Relaxed surfaces of RbLiO (P21/m)

Miller indices refer to the conventional cell with roughly a = 6.5 Å, b = 3.5 Å, c = 5.6 Å, beta = 125.4°. A slab's termination, or an adsorbate's site, needn't be the most stable one. Unless it was free, the lattice is the bulk crystal's, which may come from another functional.

A (001) slab (6 Li, 6 O and 6 Rb atoms), relaxed in r2SCAN:
18
Lattice="3.5394 0 0 0 6.5 0 0 0 28.4703" pbc="T T F"
Rb 2.655 5.906 8.25
O 0.885 4.146 9.529
Li 0.885 2.193 9.613
Li 2.655 3.453 9.602
O 2.655 1.55 9.894
Rb 0.885 6.306 11.364
Rb 2.655 2.931 12.607
O 0.885 1.094 14.051
Li 2.655 0.488 14.18
Li 0.885 5.679 14.29
O 2.655 5.073 14.419
Rb 0.885 3.236 15.863
Rb 2.655 6.361 17.107
O 0.885 4.617 18.576
O 2.655 2.022 18.941
Li 0.885 2.714 18.868
Li 2.655 3.974 18.858
Rb 0.885 0.262 20.221

A (100) slab (6 Li, 6 O and 6 Rb atoms), relaxed in r2SCAN:
18
Lattice="3.5394 0 0 0 5.8067 0 0 0 29.6612" pbc="T T F"
Rb 0.885 0.858 8.016
O 2.655 2.796 8.902
Li 0.885 3.46 9.102
Li 2.655 4.376 10
O 0.885 4.993 10.296
Rb 2.655 1.254 11.238
Rb 0.885 4.577 13.183
O 2.655 0.867 14.07
Li 0.885 1.436 14.404
Li 2.655 2.388 15.257
O 0.885 2.957 15.591
Rb 2.655 5.054 16.478
Rb 0.885 2.57 18.423
O 2.655 4.637 19.365
Li 0.885 5.255 19.662
Li 2.655 0.364 20.56
O 0.885 1.028 20.759
Rb 2.655 2.966 21.645

A (10-2) slab (10 Li, 10 O and 10 Rb atoms), relaxed in r2SCAN with the first 8 atoms held:
30
Lattice="3.5394 0 0 0 10.6721 0 0 0 29.0439" pbc="T T F"
O 2.655 0.946 12.515
O 0.885 7.722 13.67
Li 2.655 7.27 14.149
Rb 0.885 10.445 14.483
Rb 2.655 3.058 14.561
Li 0.885 6.232 14.894
O 2.655 5.781 15.374
O 0.885 1.885 16.529
Rb 2.654 4.097 8.835
Li 2.665 8.247 8.855
Rb 2.667 0.385 9.018
O 0.896 8.974 9.078
Li 0.895 7.122 9.473
O 2.665 6.505 9.789
O 0.885 2.693 10.558
Li 2.655 2.349 11.194
Rb 2.656 8.87 11.677
Rb 0.892 5.493 11.783
Li 0.885 1.294 11.953
Li 2.655 1.537 17.091
Rb 2.663 8.011 17.26
Rb 0.886 4.633 17.367
Li 0.885 0.482 17.851
O 2.654 0.139 18.487
O 0.897 6.998 19.255
Li 2.666 6.382 19.571
Rb 0.898 2.447 20.027
O 2.667 4.53 19.967
Li 0.897 5.256 20.189
Rb 0.885 9.407 20.21

A (101) slab (10 Li, 10 O and 10 Rb atoms), relaxed in r2SCAN:
30
Lattice="3.5394 0 0 0 10.9718 0 0 0 27.4821" pbc="T T F"
Li 0.885 1.382 7.963
Rb 2.655 5.267 8.018
O 2.655 0.64 8.229
Rb 0.885 9.576 8.349
Li 2.655 2.514 8.515
O 0.885 3.243 8.569
O 2.655 6.699 10.422
Li 0.885 7.326 10.567
Rb 2.655 0.511 10.991
Rb 0.885 4.44 11.045
Li 2.655 8.519 11.14
O 0.885 9.129 11.307
O 2.655 1.64 13.6
Li 0.885 2.301 13.601
Rb 2.655 6.556 13.564
Li 2.655 3.573 13.881
O 0.885 4.235 13.882
Rb 0.885 10.29 13.919
O 2.655 7.717 16.176
Li 0.885 8.328 16.342
Rb 2.655 1.434 16.437
Rb 0.885 5.364 16.492
Li 2.655 9.521 16.915
O 0.885 10.147 17.06
O 2.655 2.632 18.913
Li 0.885 3.361 18.967
Rb 2.655 7.27 19.133
O 0.885 5.235 19.253
Rb 0.885 0.608 19.464
Li 2.655 4.493 19.519

A (10-2) slab (10 Li, 10 O and 10 Rb atoms), relaxed in r2SCAN:
30
Lattice="3.5394 0 0 0 10.6721 0 0 0 30.1205" pbc="T T F"
Rb 2.655 9.739 8.187
Li 0.885 2.057 8.409
O 2.655 1.763 8.842
O 0.885 8.772 10.068
Li 2.655 8.208 10.501
Rb 2.655 4.081 10.779
Rb 0.885 0.715 10.99
Li 0.885 7.151 11.143
O 2.655 6.732 11.697
O 0.885 2.945 12.81
Li 2.655 2.501 13.274
Rb 0.885 5.61 13.639
Rb 2.655 8.862 13.682
Li 0.885 1.404 13.978
O 2.655 0.922 14.39
O 0.885 7.746 15.73
Li 2.655 7.264 16.142
Rb 0.885 10.477 16.439
Rb 2.655 3.058 16.481
Li 0.885 6.167 16.847
O 2.655 5.723 17.311
O 0.885 1.936 18.424
Li 2.655 1.517 18.978
Rb 2.655 7.953 19.131
Rb 0.885 4.587 19.341
Li 0.885 0.46 19.62
O 2.655 10.568 20.052
O 0.885 6.905 21.278
Li 2.655 6.611 21.711
Rb 0.885 9.601 21.934

A (10-1) slab (6 Li, 6 O and 6 Rb atoms), relaxed in r2SCAN:
18
Lattice="3.5394 0 0 0 5.6174 0 0 0 31.0297" pbc="T T F"
Li 0.885 1.642 8.16
O 2.655 1.637 8.722
Rb 2.655 4.447 9.325
Rb 0.885 1.588 11.055
O 0.885 4.472 11.669
Li 2.655 4.274 12.269
Li 0.885 3.636 13.411
O 2.655 3.425 14.017
Rb 2.655 0.691 14.701
Rb 0.885 3.407 16.328
O 0.885 0.674 17.013
Li 2.655 0.463 17.619
Li 0.885 5.442 18.761
O 2.655 5.244 19.36
Rb 2.655 2.51 19.975
Rb 0.885 5.269 21.705
O 0.885 2.462 22.308
Li 2.655 2.457 22.869

A (001) slab (10 Li, 10 O and 10 Rb atoms), relaxed in r2SCAN with the first 12 atoms held:
30
Lattice="3.5394 0 0 0 6.5 0 0 0 37.861" pbc="T T F"
Li 0.885 5.704 14.341
O 2.655 5.087 14.574
Rb 0.885 3.168 15.825
Rb 2.655 6.083 17.341
O 0.885 4.164 18.592
Li 2.655 3.547 18.824
Li 0.885 2.287 19.037
O 2.655 1.671 19.269
Rb 0.885 6.251 20.52
Rb 2.655 2.667 22.036
O 0.885 0.748 23.288
Li 2.655 0.131 23.52
Rb 2.655 6.033 8.209
O 0.885 4.261 9.466
Li 0.885 2.315 9.592
Li 2.655 3.57 9.553
O 2.655 1.671 9.879
Rb 0.885 6.407 11.315
Rb 2.655 2.971 12.608
O 0.885 1.091 13.952
Li 2.655 0.487 14.199
Li 0.885 5.348 23.662
O 2.655 4.744 23.909
Rb 0.885 2.864 25.253
Rb 2.655 5.927 26.546
O 0.885 4.164 27.982
Li 0.885 2.265 28.308
Li 2.655 3.52 28.269
O 2.655 1.573 28.395
Rb 0.885 6.302 29.652
